Relaxed structures from a DFT study of the aqueous equilibrium [Cr(H2O)6]³⁺ + H3SiO4⁻ ⇌ [Cr(H3SiO4)(H2O)5]²⁺ + H2O; ligand, in any protonation state: silicate

They can include metastable forms and fragments. Learned potentials proposed many of the starting structures.

A dissolved species (1 Cr, 13 H, 9 O and 1 Si atoms, charge +2, quartet), relaxed in B3LYP-D4 in a continuum of water:
24
pbc="F F F"
Cr 0.838 -0.349 -0.336
O -0.52 0.916 -0.621
Si -1.911 1.134 0.145
O -1.495 1.367 1.731
O -2.749 -0.275 -0.042
O -2.854 2.336 -0.421
O 1.023 -0.787 -2.307
O 0.773 -0.074 1.662
O 2.241 1.076 -0.591
O 2.353 -1.679 0.008
O -0.526 -1.823 -0.199
H 1.18 -0.027 -2.896
H 3.117 0.912 -0.199
H -0.386 -2.486 0.5
H 0.008 0.495 1.944
H 2.339 -2.171 0.848
H -2.603 3.259 -0.264
H -3.595 -0.429 0.405
H -2.166 1.44 2.427
H 1.984 1.982 -0.348
H -1.463 -1.505 -0.122
H 2.551 -2.327 -0.691
H 1.574 0.303 2.066
H 0.286 -1.288 -2.699

A dissolved species (1 Cr, 13 H, 9 O and 1 Si atoms, charge +2, quartet), relaxed in B3LYP-D4 in a continuum of water:
24
pbc="F F F"
Cr 0.789 -0.408 -0.342
O -0.518 0.916 -0.597
Si -1.9 1.174 0.171
O -1.478 1.349 1.763
O -2.798 -0.193 -0.052
O -2.789 2.428 -0.367
O 0.989 -0.783 -2.326
O 0.714 -0.202 1.663
O 2.242 0.976 -0.532
O 2.197 -1.862 -0.043
O -0.638 -1.827 -0.275
H 1.127 -0.004 -2.895
H 3.114 0.768 -0.151
H -0.521 -2.537 0.379
H -0.028 0.392 1.958
H 2.847 -2.011 -0.752
H -2.498 3.336 -0.192
H -3.645 -0.325 0.4
H -2.145 1.442 2.46
H 2.015 1.877 -0.244
H -1.56 -1.476 -0.173
H 2.691 -1.86 0.795
H 1.526 0.126 2.086
H 0.269 -1.295 -2.736

A dissolved species (1 Cr, 13 H, 9 O and 1 Si atoms, charge +2, quartet), relaxed in B3LYP-D4 in a continuum of water:
24
pbc="F F F"
Cr -0.097 -0.626 -0.697
O 0.056 1.222 -0.404
Si 0.279 2.047 0.952
O -1 1.635 1.918
O 0.425 3.661 0.785
O 1.701 1.494 1.582
O 1.474 -0.98 0.515
O -0.2 -2.639 -1.041
O -1.66 -0.37 -1.966
O 1.113 -0.49 -2.31
O -1.42 -0.786 0.808
H -1.063 1.94 2.837
H -0.351 4.194 0.553
H 2.021 1.778 2.452
H 1.379 -1.715 1.145
H 1.762 -0.185 1.037
H -1.077 -3.015 -1.237
H 0.22 -3.24 -0.401
H -2.54 -0.597 -1.616
H -1.594 -0.787 -2.843
H 1.695 0.291 -2.338
H 1.671 -1.263 -2.506
H -1.439 0.008 1.406
H -1.353 -1.577 1.371

A dissolved species (1 Cr, 13 H, 9 O and 1 Si atoms, charge +2, quartet), relaxed in B3LYP-D4 in a continuum of water:
24
pbc="F F F"
Cr -0.743 0.467 -0.285
O -0.188 -1.169 0.452
Si 1.284 -1.739 0.732
O 2.047 -1.74 -0.73
O 1.359 -3.26 1.313
O 1.976 -0.648 1.767
O 0.551 0.243 -1.81
O 0.594 1.469 0.838
O -2.144 -0.44 -1.442
O -2.155 0.643 1.148
O -1.293 2.273 -1.065
H 2.984 -1.97 -0.821
H 1.082 -3.442 2.224
H 2.9 -0.729 2.051
H 1.255 -0.435 -1.643
H 0.988 1.047 -2.14
H 1.237 0.877 1.312
H 1.119 2.15 0.382
H -3.073 -0.209 -1.27
H -2.015 -0.381 -2.405
H -2.02 0.081 1.932
H -2.351 1.539 1.476
H -1.249 3.053 -0.485
H -2.145 2.321 -1.531

A dissolved species with 12 outer waters (1 Cr, 37 H, 21 O and 1 Si atoms, charge +2, quartet), relaxed in B3LYP-D4 in a continuum of water:
60
pbc="F F F"
Cr -0.212 0.134 -0.437
O -0.152 2.055 -0.359
Si 0.341 2.972 0.867
O -0.604 2.574 2.156
O 0.293 4.578 0.547
O 1.921 2.603 1.158
O 1.363 -0.052 0.804
O -0.377 -1.888 -0.442
O -1.693 0.164 -1.787
O 1.102 0.148 -1.957
O -1.52 0.209 1.115
H -0.333 2.849 3.068
H -0.564 4.991 0.362
H 2.358 2.942 1.993
H 1.336 -0.699 1.565
H 1.785 0.787 1.098
H -0.834 -2.239 -1.263
H 0.434 -2.438 -0.274
H -2.583 0.538 -1.512
H -1.837 -0.706 -2.242
H 1.804 0.845 -1.803
H 1.6 -0.708 -2.081
H -1.326 0.973 1.71
H -1.561 -0.615 1.666
O 2.418 -2.164 -2.257
H 2.377 -2.6 -1.376
H 3.359 -2.093 -2.483
O 2.952 2.009 -1.413
H 3.854 1.653 -1.427
H 2.783 2.248 -0.477
O -3.646 -4.175 -3.003
H -3.556 -4.95 -2.425
H -4.513 -3.803 -2.775
O 0.583 -2.862 -4.22
H 1.286 -2.704 -3.548
H 0.7 -3.782 -4.499
O -1.407 -2.248 2.183
H -1.295 -2.547 1.26
H -2.136 -2.766 2.557
O 1.834 -3.277 0.204
H 1.834 -2.946 1.131
H 1.729 -4.239 0.262
O -2.216 3.482 -1.481
H -2.048 3.72 -2.405
H -1.438 2.938 -1.204
O 2.869 3.532 3.451
H 2.05 3.475 3.994
H 3.51 2.952 3.891
O -3.934 1.404 -1.174
H -4.171 1.338 -0.236
H -3.451 2.265 -1.262
O -1.612 -2.361 -2.698
H -0.891 -2.593 -3.337
H -2.338 -3.021 -2.805
O 0.331 3.341 4.597
H 0.208 2.691 5.307
H -0.036 4.17 4.947
O 1.285 -1.994 2.591
H 0.322 -2.172 2.696
H 1.664 -1.938 3.481
